Relaxed surfaces of Ba2ZnSe3 (Pnma)

Miller indices refer to the conventional cell with roughly a = 9.2 Å, b = 4.4 Å, c = 17.8 Å. A slab's termination, or an adsorbate's site, needn't be the most stable one. Unless it was free, the lattice is the bulk crystal's, which may come from another functional.

A (001) slab (8 Ba, 12 Se and 4 Zn atoms), relaxed in r2SCAN+rVV10 with the first 10 atoms held:
24
Lattice="4.402 0 0 0 9.1049 0 0 0 32.0956" pbc="T T F"
Ba 1.101 2.281 12.206
Ba 3.302 6.824 13.753
Se 3.302 1.138 14.229
Se 1.101 4.493 14.775
Zn 3.302 3.304 15.372
Ba 1.101 0.743 16.724
Se 3.302 7.445 16.984
Se 3.302 2.892 17.8
Ba 1.101 5.295 18.06
Zn 3.302 7.856 19.412
Se 1.101 6.191 8.136
Ba 3.302 3.829 8.185
Se 1.101 1.671 8.886
Ba 3.302 8.401 9.257
Zn 1.101 5.823 10.555
Se 3.302 4.638 11.259
Se 1.101 7.972 11.722
Se 1.101 9.002 20.06
Se 3.302 5.663 20.526
Ba 3.302 2.313 21.043
Ba 1.101 6.632 22.582
Se 1.101 3.349 23.095
Zn 1.101 1.095 23.686
Se 3.302 8.967 23.657

A (101) slab (16 Ba, 24 Se and 8 Zn atoms), relaxed in r2SCAN+rVV10:
48
Lattice="4.402 0 0 0 19.8581 0 0 0 34.096" pbc="T T F"
Ba 1.101 9.16 8.331
Se 3.302 11.192 9.213
Se 3.302 7.211 9.46
Se 3.302 15.204 10.567
Zn 3.302 9.313 10.857
Ba 1.101 17.469 11.072
Ba 1.101 12.77 11.168
Ba 1.101 6.002 11.573
Se 1.101 9.414 12.084
Se 1.101 3.027 12.185
Se 3.302 19.438 12.276
Zn 1.101 0.765 12.939
Zn 3.302 15.087 13.014
Se 3.302 12.709 13.626
Se 1.101 16.118 13.91
Se 3.302 6.377 13.955
Ba 3.302 3.019 14.552
Ba 3.302 9.609 14.704
Zn 1.101 6.311 15.287
Se 1.101 0.647 15.433
Ba 3.302 18.203 15.463
Ba 1.101 13.577 15.966
Se 1.101 8.344 16.645
Se 1.101 4.352 16.699
Se 3.302 15.506 17.397
Se 3.302 11.514 17.451
Ba 3.302 6.281 18.13
Ba 1.101 1.655 18.633
Se 3.302 19.211 18.663
Zn 3.302 13.547 18.809
Ba 1.101 10.249 19.392
Ba 1.101 16.839 19.544
Se 1.101 13.481 20.141
Se 3.302 3.741 20.186
Se 1.101 7.149 20.47
Zn 1.101 4.771 21.082
Zn 3.302 19.093 21.157
Se 1.101 0.42 21.82
Se 3.302 16.831 21.911
Se 3.302 10.444 22.012
Ba 3.302 13.856 22.523
Ba 3.302 7.088 22.928
Ba 3.302 2.389 23.024
Zn 1.101 10.545 23.239
Se 1.101 4.654 23.529
Se 1.101 12.647 24.636
Se 1.101 8.666 24.883
Ba 3.302 10.698 25.765

A (110) slab (24 Ba, 36 Se and 12 Zn atoms), relaxed in r2SCAN+rVV10:
72
Lattice="10.1132 0 0 0 17.6478 0 0 0 28.336" pbc="T T F"
Ba 9.784 13.714 8.173
Se 0.898 10.775 8.504
Se 1.51 1.294 8.646
Se 6.88 12.645 8.815
Zn 6.586 14.981 9.315
Se 3.058 4.896 9.43
Ba 2.526 7.966 9.428
Ba 8.064 9.582 9.381
Se 8.52 16.286 9.477
Zn 3.014 2.576 9.834
Ba 3.864 12.519 10.078
Ba 0.049 3.857 10.244
Se 9.67 7.083 10.343
Se 4.575 15.739 10.317
Se 5.665 7.851 10.527
Zn 0.719 11.228 10.937
Se 1.025 13.71 11.041
Ba 1.651 16.99 11.033
Ba 6.711 0.728 11.128
Se 7.136 4.027 11.261
Zn 7.521 6.445 11.371
Se 2.64 10.061 11.882
Ba 8.051 13.835 12.092
Se 3.634 1.812 12.155
Ba 4.349 5.137 12.321
Se 8.792 10.656 12.335
Se 9.696 1.272 12.531
Zn 4.738 15.23 12.809
Se 5.136 12.796 12.987
Ba 5.7 9.574 13.218
Se 1.165 4.803 13.268
Ba 0.541 8.031 13.319
Zn 1.546 2.404 13.44
Se 6.731 16.397 13.646
Se 7.585 6.996 14.079
Ba 2.024 12.595 14.051
Ba 8.355 3.771 14.285
Se 2.795 15.82 14.257
Se 3.648 7.574 14.69
Zn 8.833 11.228 14.896
Ba 9.839 16.855 15.017
Ba 4.68 0.75 15.118
Se 9.214 13.627 15.068
Se 5.243 3.972 15.349
Zn 5.642 6.406 15.527
Se 0.683 10.096 15.805
Se 1.587 1.833 16.001
Ba 6.031 13.961 16.015
Ba 2.329 5.011 16.244
Se 6.746 10.636 16.181
Se 7.739 1.237 16.454
Zn 2.859 15.269 16.965
Se 3.243 12.851 17.075
Ba 3.669 9.552 17.208
Se 9.355 4.886 17.295
Ba 8.729 8.166 17.303
Zn 9.661 2.404 17.399
Se 4.714 16.675 17.809
Se 5.804 6.915 18.019
Se 0.71 15.907 17.993
Ba 0.218 12.681 18.092
Ba 6.516 3.695 18.258
Zn 7.366 11.4 18.502
Se 1.859 7.462 18.858
Se 7.322 13.72 18.906
Ba 7.853 16.789 18.908
Ba 2.315 0.758 18.955
Zn 3.794 6.157 19.021
Se 3.5 3.821 19.521
Se 8.869 10.117 19.69
Se 9.482 1.951 19.832
Ba 0.595 4.89 20.163

A (111) slab (24 Ba, 36 Se and 12 Zn atoms), relaxed in r2SCAN+rVV10 with the first 28 atoms held:
72
Lattice="10.1132 0 0 1.9161 18.0873 0 0 0 28.3241" pbc="T T F"
Se 1.504 1.327 12.019
Zn 9.468 6.612 12.141
Zn 2.561 11.475 12.316
Se 10.526 16.761 12.438
Ba 6.204 5.103 12.69
Se 6.548 16.113 12.827
Se 4.511 10.153 12.986
Se 2.932 13.805 13.023
Zn 3.453 2.236 13.189
Se 3.083 4.644 13.546
Se 10.646 10.573 13.614
Ba 2.524 7.855 13.991
Ba 9.924 13.854 13.993
Ba 3.49 16.898 13.994
Ba 6.623 0.321 14.33
Ba 10.303 3.365 14.331
Ba 7.589 9.364 14.333
Se 9.58 6.646 14.71
Se 7.03 12.575 14.778
Zn 6.66 14.983 15.135
Se 7.182 3.414 15.301
Se 5.602 7.066 15.338
Se 3.566 1.106 15.497
Ba 3.909 12.116 15.634
Se 9.701 0.458 15.886
Zn 7.552 5.744 16.008
Zn 10.758 10.607 16.183
Se 8.61 15.892 16.305
Ba 7.515 14.045 8.113
Se 3.209 2.214 8.27
Se 6.342 11.146 8.825
Zn 4.372 12.412 8.95
Se 4.631 14.81 9.019
Se 8.74 16.83 9.069
Zn 4.809 3.222 9.603
Se 4.948 5.535 9.764
Se 2.353 11.458 9.777
Ba 4.583 8.65 10.139
Ba 5.707 17.879 10.068
Ba 1.636 14.674 10.208
Ba 1.918 4.458 10.393
Ba 9.581 10.076 10.535
Ba 8.546 1.253 10.557
Se 8.909 13.369 10.87
Se 1.354 7.554 10.984
Zn 8.549 15.84 11.296
Se 9.044 4.249 11.47
Se 7.51 7.972 11.506
Se 5.538 1.963 11.714
Ba 5.843 12.985 11.883
Ba 4.27 4.234 16.441
Se 4.575 15.256 16.61
Se 2.603 9.247 16.819
Se 11.183 12.97 16.854
Zn 1.564 1.379 17.028
Se 8.759 9.665 17.34
Se 1.204 3.85 17.454
Ba 10.645 7.143 17.789
Ba 11.681 15.965 17.767
Ba 8.196 12.761 17.931
Ba 8.477 2.545 18.116
Ba 5.53 8.569 18.185
Ba 6.323 17.427 18.256
Se 7.76 5.761 18.547
Se 5.165 11.684 18.56
Zn 5.304 13.997 18.721
Se 1.373 0.389 19.255
Se 5.482 2.409 19.305
Zn 5.741 4.807 19.374
Se 3.772 6.073 19.499
Se 6.904 15.005 20.054
Ba 2.599 3.174 20.211

A (102) slab (32 Ba, 48 Se and 16 Zn atoms), relaxed in r2SCAN+rVV10:
96
Lattice="8.8041 0 0 0 25.3583 0 0 0 30.1978" pbc="T T F"
Se 7.721 4.204 8.153
Se 1.105 20.185 9.547
Ba 0.945 5.934 9.833
Ba 5.665 5.929 9.807
Ba 5.505 14.544 9.983
Ba 1.103 14.683 10.108
Ba 3.3 1.669 10.179
Ba 7.697 1.841 10.152
Se 3.319 23.916 10.216
Se 7.677 23.948 10.203
Se 3.309 8.193 10.275
Se 7.698 8.256 10.433
Se 3.269 12.392 10.361
Se 7.741 12.384 10.36
Se 3.364 16.941 10.621
Se 7.644 16.933 10.609
Zn 1.078 18.365 10.983
Zn 5.505 17.684 11.38
Zn 1.076 24.208 11.383
Zn 5.518 24.248 11.422
Se 3.309 4.539 11.697
Ba 1.126 10.207 11.71
Ba 5.479 10.212 11.711
Ba 3.227 20.996 11.722
Ba 7.766 21.025 11.696
Se 7.694 4.581 12.021
Se 1.123 1.231 12.265
Se 5.47 1.267 12.286
Zn 3.315 6.956 12.349
Zn 7.69 6.982 12.511
Zn 7.702 13.037 12.705
Zn 3.306 13.056 12.709
Se 1.104 14.366 13.224
Se 5.504 14.367 13.177
Se 5.517 19.025 13.303
Se 1.08 18.915 13.389
Se 1.093 22.775 13.409
Se 5.5 22.777 13.412
Se 1.141 7.356 13.688
Se 5.461 7.376 13.713
Se 3.305 11.036 14.07
Se 7.705 11.016 14.059
Ba 3.283 16.748 14.133
Ba 7.722 16.703 14.109
Ba 1.135 3.974 14.175
Ba 5.463 3.996 14.186
Ba 3.303 25.039 14.217
Ba 7.695 25.051 14.215
Ba 3.267 8.308 16.022
Ba 7.743 8.286 16.012
Ba 1.099 12.601 15.981
Ba 5.511 12.59 15.983
Se 1.097 1.246 16.128
Se 5.501 1.266 16.139
Ba 1.119 20.893 16.065
Ba 5.484 20.937 16.089
Se 3.261 4.926 16.51
Se 7.746 4.906 16.485
Se 3.309 14.865 16.789
Se 7.706 14.863 16.786
Se 3.322 18.725 16.809
Se 7.689 18.615 16.894
Se 3.298 23.274 16.974
Se 7.703 23.273 17.021
Zn 1.096 24.584 17.489
Zn 5.504 24.603 17.492
Zn 5.516 5.299 17.687
Zn 1.087 5.326 17.848
Se 7.736 11.014 17.912
Se 3.279 11.051 17.933
Se 5.512 7.701 18.177
Ba 3.276 2.075 18.488
Ba 7.727 2.07 18.487
Se 1.093 7.743 18.501
Ba 1.175 16.644 18.476
Ba 5.44 16.615 18.502
Zn 3.326 13.432 18.815
Zn 7.689 13.392 18.776
Zn 7.701 19.956 18.817
Zn 3.324 19.275 19.215
Se 1.038 20.7 19.577
Se 5.562 20.707 19.589
Se 5.508 4.026 19.765
Se 1.133 25.248 19.837
Se 5.465 25.256 19.838
Se 1.093 4.088 19.923
Ba 5.51 10.44 20.046
Ba 1.102 10.612 20.019
Se 1.083 13.724 19.981
Se 5.529 13.692 19.995
Ba 3.299 22.957 20.09
Ba 7.701 23.096 20.215
Ba 3.457 6.347 20.365
Ba 7.541 6.353 20.391
Se 3.298 17.455 20.65
Se 5.485 8.078 22.044
